Relaxed point defects in TbZrP2 (R-3m)

Each is one defect in a periodic cell, named by the atoms that it adds and removes. Nearby atoms may have rearranged, and its site needn't be the most stable one. Unless it was free, the lattice is the bulk crystal's, which may come from another functional.

One interstitial H atom (HP6Tb3Zr3), relaxed in r2SCAN with the lattice free:
13
Lattice="0 6.7297 0.0009 -5.8307 -10.0946 -0.0013 0 -8.9721 6.3506" pbc="T T T"
Tb -1.944 -3.387 0.066
Tb -3.828 -0.147 0.07
Tb -0.06 -0.147 0.07
H -1.944 -1.222 1.036
P -1.944 -5.587 1.75
P -3.996 -9.141 1.755
P -5.723 -5.776 1.755
Zr -1.944 -1.22 3.026
Zr -5.82 -7.967 3.239
Zr -3.899 -4.602 3.239
P -1.944 -3.437 4.626
P -3.865 -6.85 4.718
P -0.024 -0.121 4.719
